Relaxed structures: I-4 Ni3P(100) on I4/mcm Zr2Si(101)

3 cells of Ni3P(100) on 4 of Zr2Si(101), with [010] along [10-1]; the film is strained by +2.2% and −4.2% in the plane and +1.9% along its normal. The learned potential PET-MAD placed the film on the substrate, for up to three pairs of terminations. DFT then relaxed up to 6 Å on each side of the interface, with the rest of the substrate held and the rest of the film rigid, and the same atoms of each slab alone.

The interface (108 Ni, 36 P, 24 Si and 48 Zr atoms), relaxed in r2SCAN+rVV10:
216
Lattice="6.6733 5.2154 0 -8.1521 10.4308 0 0 0 38.4" pbc="T T F"
Zr 0.395 3.161 6.779
Zr -3.681 8.377 6.779
Zr 1.694 8.377 6.779
Zr -2.382 13.592 6.779
Si 0.421 0.385 6.992
Si -3.654 5.601 6.992
Si 1.72 5.601 6.992
Si -2.356 10.816 6.992
Zr -0.954 6.293 7.476
Zr 4.421 6.293 7.476
Zr -5.03 11.508 7.476
Zr 0.345 11.508 7.476
Zr -2.208 3.783 8.681
Zr 3.167 3.783 8.681
Zr -6.284 8.998 8.681
Zr -0.909 8.998 8.681
Si 0.476 4.581 9.099
Si 5.851 4.581 9.099
Si -3.6 9.796 9.099
Si 1.775 9.796 9.099
Zr 0.58 1.792 9.459
Zr -3.496 7.008 9.459
Zr 1.879 7.008 9.459
Zr -2.197 12.223 9.459
Zr -0.922 6.343 10.773
Zr 4.452 6.343 10.773
Zr -4.998 11.559 10.773
Zr 0.376 11.559 10.773
Si -0.828 3.555 11.154
Si 4.547 3.556 11.154
Si -4.904 8.771 11.154
Si 0.471 8.771 11.154
Zr 1.858 4.331 11.54
Zr -2.218 9.546 11.54
Zr 3.156 9.546 11.54
Zr -0.92 14.762 11.54
Zr -3.516 6.971 12.84
Zr 1.864 6.969 12.804
Zr -2.223 12.173 12.846
Zr 0.574 1.748 12.868
Si -0.843 7.762 13.19
Si 4.567 7.758 13.213
Si -4.877 12.94 13.219
Si 0.448 12.975 13.214
Zr 4.663 4.946 13.611
Zr -0.739 4.963 13.604
Zr -4.797 10.166 13.628
Zr 0.563 10.172 13.602
Zr 1.832 4.253 14.788
Zr 3.139 9.523 14.9
Zr -2.236 9.531 14.955
Zr -0.933 14.752 14.961
Si 3.256 6.75 15.232
Si -2.136 6.707 15.337
Si -0.829 11.956 15.254
Si -6.162 11.916 15.358
Zr 0.536 7.507 15.53
Zr -4.815 7.528 15.596
Zr -0.708 2.318 15.681
Zr -3.51 12.697 15.677
Si 1.919 5.649 16.942
Zr 4.641 5.039 17
Zr 0.494 10.158 16.992
Si -3.552 5.674 17.291
Zr -4.861 10.204 17.322
Zr -0.731 5.042 17.355
Si -2.244 10.855 17.462
Si -7.525 10.815 17.595
Zr 1.932 2.944 17.737
Zr -0.842 13.258 17.717
Zr -2.11 8.085 17.794
Zr 3.383 8.093 17.761
Ni -4.966 7.39 18.123
P 0.679 7.535 18.13
Ni -0.665 2.152 18.314
Ni -3.445 12.649 18.566
Ni 1.987 5.662 19.097
P 3.888 4.334 19.284
Ni -2.636 5.907 19.281
P -0.364 11.169 19.3
Ni -0.064 9.03 19.543
Ni -6.179 9.261 19.479
Ni 1.792 10.559 19.454
Ni -2.08 15.081 19.492
Ni -3.14 10.201 19.613
Ni 1.313 1.089 19.799
Ni -1.582 3.772 19.831
Ni 4.214 6.445 19.846
Ni -0.424 6.634 19.812
Ni 2.216 8.129 19.973
Ni 2.187 3.364 20.194
P 0.382 4.639 20.183
Ni -4.02 7.887 20.178
P -4.675 11.675 20.232
P -1.913 8.31 20.487
Ni -1.345 12.759 20.456
P -0.577 1.101 21.005
P -3.342 4.514 20.97
Ni -3.736 13.547 20.995
P -5.935 7.948 21.195
Ni -1.212 10.287 21.231
Ni 1.459 6.381 21.341
Ni 0.33 2.967 21.591
Ni -2.344 6.459 21.616
Ni -4.968 9.93 21.567
Ni -7.515 9.695 21.746
Ni 1.865 11.273 21.838
Ni 4.514 7.796 21.868
Ni -0.286 7.958 22.014
Ni -3.089 11.443 22.049
Ni -5.704 12.24 22.195
Ni 2.563 4.369 22.286
Ni -0.376 5.247 22.295
Ni -2.974 8.801 22.388
Ni 4.954 5.123 22.562
Ni 2.16 8.592 22.554
P -2.316 13.395 22.613
P 3.05 6.415 22.697
P 0.33 9.898 22.697
Ni -0.448 12.075 22.753
Ni -2.631 4.739 23.346
Ni 0.136 1.297 23.364
Ni -5.268 8.288 23.385
P -6.128 10.443 23.421
P -0.739 3.444 23.478
P -3.414 6.915 23.485
Ni 1.139 6.466 23.83
Ni -4.221 13.376 23.77
Ni -1.543 9.974 23.851
Ni 1.325 3.641 24.119
Ni -1.347 7.153 24.056
Ni -4.08 10.623 24.092
Ni -1.222 14.528 24.212
Ni 4.183 7.564 24.277
Ni 1.487 11.048 24.265
Ni 3.313 5.257 24.564
Ni 0.595 8.734 24.564
Ni -2.122 12.211 24.564
Ni -0.653 4.963 25.028
P 5.473 5.673 24.951
Ni -3.37 8.44 25.028
P 2.756 9.15 24.951
Ni -6.088 11.917 25.028
P 0.038 12.627 24.951
Ni -0.381 2.392 25.583
Ni -3.098 5.869 25.583
Ni -5.815 9.346 25.583
P 1.426 5.31 25.662
P -1.291 8.787 25.662
P -4.009 12.264 25.662
Ni 2.361 7.302 26.048
Ni -0.356 10.778 26.048
Ni -3.073 14.255 26.048
Ni 2.626 3.514 26.348
Ni -0.091 6.991 26.348
Ni -2.809 10.467 26.348
Ni -2.313 3.591 26.532
Ni -5.03 7.067 26.532
Ni -7.748 10.544 26.532
Ni 4.431 6.196 26.805
Ni 1.713 9.673 26.805
Ni -1.004 13.15 26.805
P 1.098 2.047 27.159
P -1.619 5.524 27.159
P -4.337 9.001 27.159
Ni 0.261 4.185 27.256
Ni -2.456 7.662 27.256
Ni -5.174 11.139 27.256
Ni 2.146 5.634 27.825
Ni -0.571 9.111 27.825
Ni -3.288 12.588 27.825
P 4.028 4.328 27.948
P 1.311 7.805 27.948
P -1.407 11.282 27.948
Ni -0.79 2.086 28.337
Ni -3.507 5.563 28.337
Ni -6.224 9.04 28.337
Ni 3.357 8.063 28.577
Ni 0.64 11.54 28.577
Ni -2.077 15.017 28.577
Ni 2.246 3.194 28.725
Ni -0.472 6.671 28.725
Ni -3.189 10.148 28.725
Ni -1.389 4.376 29.104
Ni -4.106 7.853 29.104
Ni -6.824 11.33 29.104
P 0.791 4.79 29.397
P -1.927 8.267 29.397
P -4.644 11.744 29.397
Ni 4.063 5.884 29.454
Ni 1.346 9.361 29.454
Ni -1.372 12.838 29.454
Ni 1.641 6.769 30
Ni -1.077 10.245 30
Ni -3.794 13.722 30
P -0.494 1.008 30.304
P -3.211 4.485 30.304
P -5.928 7.962 30.304
Ni 0.373 2.991 30.501
Ni -2.345 6.468 30.501
Ni -5.062 9.944 30.501
Ni 2.35 4.523 30.921
Ni 4.58 7.835 30.869
Ni -0.368 8 30.921
Ni 1.863 11.312 30.869
Ni -3.085 11.477 30.921
Ni -0.854 14.788 30.869
Ni 2.503 2.016 31.083
Ni -0.214 5.493 31.083
Ni -2.932 8.97 31.083
Ni 4.907 5.059 31.594
Ni 2.19 8.536 31.594
Ni -0.528 12.013 31.594
P 3.082 6.442 31.654
P 0.365 9.919 31.654
P -2.353 13.396 31.654

The strained slab of I-4 Ni3P(100) alone (108 Ni and 36 P atoms), relaxed in r2SCAN+rVV10:
144
Lattice="6.6733 5.2154 0 -8.1521 10.4308 0 0 0 25.92" pbc="T T F"
P 3.982 4.354 6.614
P 1.265 7.831 6.615
P -1.453 11.308 6.614
Ni 2.152 5.734 6.663
Ni -0.565 9.211 6.663
Ni -3.283 12.688 6.663
Ni -0.96 2.108 7.177
Ni -3.676 5.585 7.177
Ni -6.394 9.062 7.177
Ni 3.307 8.07 7.329
Ni 0.59 11.547 7.328
Ni -2.128 15.024 7.328
Ni 2.278 3.241 7.4
Ni -0.44 6.718 7.4
Ni -3.157 10.195 7.4
Ni -1.402 4.396 7.765
Ni -4.12 7.873 7.765
Ni -6.837 11.35 7.765
P 0.729 4.777 7.962
P -1.988 8.254 7.963
P -4.705 11.731 7.963
Ni 4.009 5.833 8.25
Ni 1.291 9.31 8.251
Ni -1.426 12.787 8.25
Ni 1.571 6.737 8.806
Ni -1.146 10.214 8.806
Ni -3.863 13.691 8.806
P -0.544 0.95 8.86
P -3.261 4.427 8.86
P -5.978 7.904 8.86
Ni 0.382 2.967 9.158
Ni -2.335 6.444 9.159
Ni -5.053 9.921 9.159
Ni -2.066 2.65 9.53
Ni -4.783 6.128 9.53
Ni -7.501 9.605 9.53
Ni 2.339 4.474 9.671
Ni -0.378 7.952 9.672
Ni -3.095 11.429 9.671
Ni -0.261 5.31 9.932
Ni -2.979 8.787 9.933
Ni -5.696 12.264 9.933
P 3.078 6.398 10.325
P 0.361 9.875 10.325
P -2.357 13.352 10.325
Ni 4.989 5.061 10.436
Ni 2.272 8.538 10.436
Ni -0.446 12.015 10.436
Ni 0.176 1.334 11.02
Ni -2.541 4.81 11.021
Ni -5.258 8.287 11.021
P -0.666 3.476 11.105
P -3.384 6.953 11.105
P -6.101 10.43 11.105
Ni 1.169 6.466 11.463
Ni -1.548 9.943 11.463
Ni -4.265 13.42 11.463
Ni 1.379 3.675 11.736
Ni -1.339 7.152 11.736
Ni -4.056 10.629 11.736
Ni 4.217 7.576 11.927
Ni 1.499 11.052 11.926
Ni -1.218 14.529 11.926
Ni 3.32 5.266 12.223
Ni 0.603 8.742 12.223
Ni -2.114 12.219 12.223
P 5.481 5.681 12.61
P 2.763 9.158 12.61
P 0.046 12.635 12.61
Ni -0.645 4.972 12.686
Ni -3.363 8.449 12.686
Ni -6.08 11.926 12.686
Ni -0.373 2.4 13.242
Ni -3.091 5.877 13.242
Ni -5.808 9.354 13.242
P 1.434 5.319 13.32
P -1.284 8.796 13.32
P -4.001 12.272 13.32
Ni 2.369 7.31 13.706
Ni -0.348 10.787 13.706
Ni -3.066 14.264 13.706
Ni 2.634 3.522 14.006
Ni -0.084 6.999 14.006
Ni -2.801 10.476 14.006
Ni -2.305 3.599 14.191
Ni -5.023 7.076 14.191
Ni -7.74 10.553 14.191
Ni 4.438 6.205 14.464
Ni 1.721 9.681 14.464
Ni -0.997 13.158 14.464
P 1.106 2.056 14.817
P -1.612 5.532 14.817
P -4.329 9.009 14.817
Ni 0.269 4.194 14.915
Ni -2.449 7.671 14.915
Ni -5.166 11.148 14.915
Ni 2.154 5.642 15.484
Ni -0.563 9.119 15.484
Ni -3.281 12.596 15.484
P 4.036 4.337 15.606
P 1.319 7.814 15.606
P -1.399 11.291 15.606
Ni -0.782 2.095 15.995
Ni -3.499 5.572 15.995
Ni -6.217 9.049 15.995
Ni 3.365 8.072 16.236
Ni 0.648 11.549 16.236
Ni -2.07 15.026 16.236
Ni 2.253 3.203 16.383
Ni -0.464 6.68 16.383
Ni -3.181 10.157 16.383
Ni -1.381 4.384 16.763
Ni -4.099 7.861 16.763
Ni -6.816 11.338 16.763
P 0.798 4.798 17.055
Ni 4.071 5.892 17.112
P -1.919 8.275 17.055
Ni 1.353 9.369 17.112
P -4.636 11.752 17.055
Ni -1.364 12.846 17.112
Ni 1.648 6.777 17.659
Ni -1.069 10.254 17.659
Ni -3.786 13.731 17.659
P -0.486 1.017 17.962
P -3.204 4.494 17.962
P -5.921 7.971 17.962
Ni 0.38 2.999 18.159
Ni -2.337 6.476 18.159
Ni -5.054 9.953 18.159
Ni 4.588 7.843 18.527
Ni 1.871 11.32 18.527
Ni -0.847 14.797 18.527
Ni 2.357 4.531 18.579
Ni -0.36 8.008 18.579
Ni -3.077 11.485 18.579
Ni 2.51 2.025 18.741
Ni -0.207 5.502 18.741
Ni -2.924 8.979 18.741
Ni 4.915 5.068 19.252
P 3.09 6.45 19.312
Ni 2.197 8.545 19.252
P 0.372 9.927 19.312
Ni -0.52 12.022 19.252
P -2.345 13.404 19.312

The interface (108 Ni, 36 P, 24 Si and 48 Zr atoms), relaxed in r2SCAN+rVV10:
216
Lattice="6.6733 5.2154 0 -8.1521 10.4308 0 0 0 38.4" pbc="T T F"
Zr 0.395 3.161 6.799
Zr -3.681 8.377 6.799
Zr 1.694 8.377 6.799
Zr -2.382 13.592 6.799
Si 0.421 0.385 7.011
Si -3.654 5.601 7.011
Si 1.72 5.601 7.011
Si -2.356 10.816 7.011
Zr -0.954 6.293 7.496
Zr 4.421 6.293 7.496
Zr -5.03 11.508 7.496
Zr 0.345 11.508 7.496
Zr -2.208 3.783 8.701
Zr 3.167 3.783 8.701
Zr -6.284 8.998 8.701
Zr -0.909 8.998 8.701
Si 0.476 4.581 9.119
Si 5.851 4.581 9.119
Si -3.6 9.796 9.119
Si 1.775 9.796 9.119
Zr 0.58 1.792 9.479
Zr -3.496 7.008 9.479
Zr 1.879 7.008 9.479
Zr -2.197 12.223 9.479
Zr -0.922 6.343 10.793
Zr 4.452 6.343 10.793
Zr -4.998 11.559 10.793
Zr 0.376 11.559 10.793
Si -0.828 3.555 11.174
Si 4.547 3.556 11.174
Si -4.904 8.771 11.174
Si 0.471 8.771 11.174
Zr 1.858 4.331 11.559
Zr -2.218 9.546 11.559
Zr 3.156 9.546 11.559
Zr -0.92 14.762 11.559
Zr -3.505 6.976 12.829
Zr -2.238 12.191 12.834
Zr 0.553 1.736 12.882
Zr 1.87 6.964 12.88
Si 3.239 2.532 13.246
Si -0.802 7.738 13.237
Si 4.553 7.744 13.236
Si 0.446 12.993 13.21
Zr -0.748 4.949 13.623
Zr -4.811 10.18 13.625
Zr 0.56 10.177 13.591
Zr 4.637 4.949 13.668
Zr 1.814 4.298 14.886
Zr -2.243 9.508 14.864
Zr 3.129 9.507 14.913
Zr -0.942 14.75 15.004
Si -0.839 11.976 15.201
Si -2.143 6.738 15.314
Si -6.177 11.917 15.335
Si 3.218 6.718 15.411
Zr -4.807 7.551 15.571
Zr -0.762 2.195 15.67
Zr 0.51 7.514 15.728
Zr -3.513 12.749 15.678
Zr 0.596 10.285 16.852
Zr -0.886 4.871 17.006
Zr -4.716 10.148 17.149
Si -2.041 10.853 17.146
Si -3.502 5.728 17.232
Si 1.884 5.72 17.224
Zr 4.63 5.003 17.487
Zr 1.62 3.06 17.643
Si -7.41 10.764 17.66
Zr -0.732 13.152 17.724
Zr 3.16 8.193 17.846
Zr -2.101 8.114 17.878
Ni -0.716 2.118 18.34
Ni -4.772 7.333 18.254
Ni -3.272 12.473 18.402
P 0.545 8.313 18.478
Ni 0.174 6.232 18.777
Ni -5.573 11.778 19.045
Ni -2.6 5.865 19.24
Ni -0.634 10.032 19.24
Ni -6.062 9.418 19.312
P -2.786 10.425 19.328
P 3.476 3.394 19.405
Ni 2.427 5.33 19.359
Ni -0.916 4.118 19.719
Ni 1.701 10.457 19.751
Ni -1.859 14.239 19.821
P 5.946 5.919 20.03
Ni 4.109 7.088 20.046
P 0.663 12.541 20.05
P -3.06 3.995 20.317
Ni 1.277 3.342 20.372
Ni -1.144 7.344 20.497
Ni -3.849 7.847 20.535
Ni 1.605 8.006 20.492
Ni -1.353 11.853 20.628
Ni -4.382 10.484 20.679
Ni 4.268 4.709 20.95
Ni -6.887 11.163 20.879
Ni 0.622 5.629 21.083
Ni -2.047 9.48 21.22
Ni -4.744 12.781 21.32
P 0.168 9.63 21.401
P 2.696 6.214 21.509
Ni -0.66 2.158 21.682
Ni -3.303 5.658 21.66
Ni -6.074 8.899 21.711
P -2.602 13.266 21.673
Ni 0.887 11.589 22.059
P -1.187 5.951 22.211
Ni 3.526 8.153 22.229
P 1.438 2.412 22.343
P -3.941 9.281 22.348
Ni -1.823 15.158 22.282
Ni 2.397 4.387 22.677
Ni -0.213 7.897 22.696
Ni -2.992 11.368 22.69
Ni -0.062 4.152 22.975
Ni -2.683 7.596 22.963
Ni -5.462 11 22.986
Ni 1.685 9.396 23.108
Ni 4.375 5.947 23.166
Ni -0.985 12.804 23.153
Ni 1.76 6.73 23.432
Ni -0.91 10.206 23.386
Ni -3.693 13.73 23.496
P -4.279 6.102 23.733
P -1.568 2.672 23.755
Ni -2.387 4.803 23.825
P -6.983 9.556 23.776
Ni 0.328 1.289 23.885
Ni -5.087 8.185 23.888
Ni 2.202 2.743 24.487
Ni -0.515 6.22 24.487
Ni -3.232 9.697 24.487
P 1.357 4.882 24.59
P -1.36 8.359 24.59
P -4.077 11.836 24.59
Ni 3.225 7.899 24.919
Ni 0.508 11.376 24.919
Ni -2.209 14.853 24.919
Ni 3.412 5.122 25.204
Ni 0.694 8.599 25.204
Ni -2.023 12.076 25.204
Ni -0.436 3.784 25.384
Ni -3.153 7.261 25.384
Ni -5.87 10.738 25.384
Ni 5.351 6.707 25.689
Ni 2.634 10.184 25.689
Ni -0.083 13.661 25.689
P 0.839 1.907 26.076
P -1.879 5.384 26.076
P -4.596 8.861 26.076
Ni 1.386 6.413 26.152
Ni -1.332 9.89 26.152
Ni -4.049 13.367 26.152
Ni 1.689 3.857 26.699
Ni -1.029 7.334 26.699
Ni -3.746 10.811 26.699
P 3.442 6.733 26.782
P 0.725 10.21 26.782
P -1.993 13.687 26.782
Ni -2.303 3.538 27.137
Ni -5.021 7.015 27.137
Ni -7.738 10.492 27.137
Ni 4.622 4.937 27.472
Ni 1.904 8.413 27.472
Ni -0.813 11.89 27.472
Ni -0.247 5.082 27.599
Ni -2.965 8.559 27.599
Ni -5.682 12.036 27.599
Ni -0.234 2.429 27.883
Ni -2.951 5.906 27.883
Ni -5.669 9.383 27.883
P 3.114 3.538 28.353
Ni 2.261 5.664 28.431
P 0.396 7.015 28.353
Ni -0.456 9.141 28.431
P -2.321 10.492 28.353
Ni -3.174 12.618 28.431
Ni 4.161 7.066 28.911
Ni 1.444 10.543 28.911
Ni -1.273 14.02 28.911
P 6.03 5.752 29.026
P 3.313 9.229 29.026
P 0.596 12.706 29.026
Ni 1.175 3.55 29.385
Ni -1.543 7.027 29.385
Ni -4.26 10.504 29.385
Ni -1.298 4.31 29.561
Ni -4.015 7.787 29.561
Ni -6.732 11.264 29.561
Ni 4.286 4.738 29.95
Ni 1.569 8.215 29.95
Ni -1.148 11.692 29.95
Ni 0.607 5.939 30.27
Ni -2.111 9.416 30.27
Ni -4.828 12.893 30.27
Ni -0.605 2.049 30.513
Ni -3.323 5.526 30.513
Ni -6.04 9.003 30.513
P 2.814 6.417 30.707
P 0.097 9.894 30.707
P -2.621 13.371 30.707
Ni 3.886 8.272 31.013
Ni 1.169 11.749 31.013
Ni -1.548 15.226 31.013
Ni 2.252 4.449 31.337
Ni -0.465 7.926 31.337
Ni -3.183 11.403 31.337
P 1.353 2.37 31.388
P -1.364 5.846 31.388
P -4.081 9.323 31.388
Ni -0.16 4.061 31.65
Ni -2.877 7.538 31.65
Ni -5.594 11.015 31.65

The strained slab of I-4 Ni3P(100) alone (108 Ni and 36 P atoms), relaxed in r2SCAN+rVV10:
144
Lattice="6.6733 5.2154 0 -8.1521 10.4308 0 0 0 25.6" pbc="T T F"
Ni -0.284 5.094 6.488
Ni -3.002 8.571 6.487
Ni -5.718 12.047 6.487
P 2.985 3.618 6.65
P 0.268 7.095 6.65
Ni -0.158 2.475 6.679
Ni -2.876 5.952 6.68
Ni -5.59 9.428 6.68
P -2.45 10.572 6.65
Ni 2.191 5.674 6.914
Ni -0.527 9.151 6.914
Ni -3.244 12.628 6.914
P 6.022 5.778 7.338
P 3.304 9.256 7.338
P 0.587 12.732 7.339
Ni 4.141 7.2 7.469
Ni 1.423 10.677 7.469
Ni -1.294 14.153 7.469
Ni 1.223 3.664 8.002
Ni -1.494 7.141 8.002
Ni -4.212 10.619 8.004
Ni 4.308 4.67 8.106
Ni 1.59 8.147 8.106
Ni -1.128 11.624 8.106
Ni -1.392 4.206 8.242
Ni -4.11 7.684 8.243
Ni -6.827 11.161 8.242
Ni 0.601 5.938 8.708
Ni -2.116 9.414 8.708
Ni -4.833 12.892 8.708
P 2.818 6.255 8.968
P 0.1 9.732 8.968
P -2.617 13.21 8.968
Ni -0.647 2.019 9.14
Ni -3.364 5.496 9.141
Ni -6.082 8.973 9.141
Ni 3.585 8.185 9.678
Ni 0.868 11.662 9.678
Ni -1.849 15.139 9.678
P 1.44 2.404 9.772
P -1.278 5.881 9.772
P -3.995 9.358 9.773
Ni 2.414 4.43 10.12
Ni -0.303 7.907 10.12
Ni -3.02 11.384 10.12
Ni -0.046 4.091 10.427
Ni -2.763 7.568 10.427
Ni -5.48 11.045 10.427
Ni 4.379 5.899 10.574
Ni 1.661 9.376 10.574
Ni -1.056 12.853 10.574
Ni 1.753 6.75 10.88
Ni -0.965 10.227 10.88
Ni -3.682 13.704 10.88
P -1.58 2.621 11.213
P -4.297 6.098 11.213
P -7.014 9.575 11.213
Ni 0.318 1.279 11.338
Ni -2.4 4.755 11.338
Ni -5.117 8.232 11.338
Ni 2.178 2.755 11.934
Ni -0.539 6.232 11.934
Ni -3.257 9.709 11.934
P 1.333 4.894 12.037
P -1.385 8.371 12.037
P -4.102 11.848 12.037
Ni 3.201 7.911 12.366
Ni 0.484 11.388 12.366
Ni -2.234 14.865 12.366
Ni 3.387 5.134 12.651
Ni 0.67 8.611 12.651
Ni -2.047 12.088 12.651
Ni -0.46 3.796 12.831
Ni -3.177 7.273 12.831
Ni -5.895 10.75 12.831
Ni 5.327 6.718 13.136
Ni 2.61 10.195 13.136
Ni -0.108 13.672 13.136
P 0.814 1.919 13.523
P -1.903 5.395 13.523
P -4.621 8.872 13.523
Ni 1.361 6.425 13.599
Ni -1.356 9.902 13.599
Ni -4.073 13.379 13.599
Ni 1.665 3.869 14.146
Ni -1.053 7.345 14.146
Ni -3.77 10.822 14.146
P 3.418 6.745 14.229
P 0.7 10.222 14.229
P -2.017 13.699 14.229
Ni -2.328 3.55 14.584
Ni -5.045 7.027 14.584
Ni -7.763 10.503 14.584
Ni 4.597 4.948 14.919
Ni 1.88 8.425 14.919
Ni -0.838 11.902 14.919
Ni -0.272 5.094 15.046
Ni -2.989 8.57 15.046
Ni -5.706 12.047 15.046
Ni -0.258 2.441 15.33
Ni -2.976 5.918 15.33
Ni -5.693 9.395 15.33
P 3.089 3.549 15.8
P 0.372 7.026 15.8
P -2.345 10.503 15.8
Ni 2.237 5.676 15.878
Ni -0.481 9.153 15.878
Ni -3.198 12.63 15.878
Ni 4.137 7.078 16.358
Ni 1.42 10.555 16.358
Ni -1.298 14.032 16.358
P 6.006 5.763 16.473
P 3.289 9.24 16.473
P 0.571 12.717 16.473
Ni 1.15 3.562 16.832
Ni -1.567 7.039 16.832
Ni -4.284 10.515 16.832
Ni -1.322 4.321 17.008
Ni -4.039 7.798 17.008
Ni -6.757 11.275 17.008
Ni 4.262 4.75 17.397
Ni 1.544 8.227 17.397
Ni -1.173 11.704 17.397
Ni 0.582 5.95 17.717
Ni -2.135 9.427 17.717
Ni -4.852 12.904 17.717
Ni -0.63 2.061 17.96
Ni -3.347 5.538 17.96
Ni -6.065 9.015 17.96
P 2.79 6.428 18.154
P 0.072 9.905 18.154
P -2.645 13.382 18.154
Ni 3.862 8.284 18.46
Ni 1.145 11.761 18.46
Ni -1.573 15.238 18.46
P 1.329 2.381 18.835
Ni 2.228 4.46 18.784
P -1.388 5.858 18.835
Ni -0.49 7.937 18.784
P -4.106 9.335 18.835
Ni -3.207 11.414 18.784
Ni -0.184 4.073 19.097
Ni -2.901 7.55 19.097
Ni -5.619 11.027 19.097
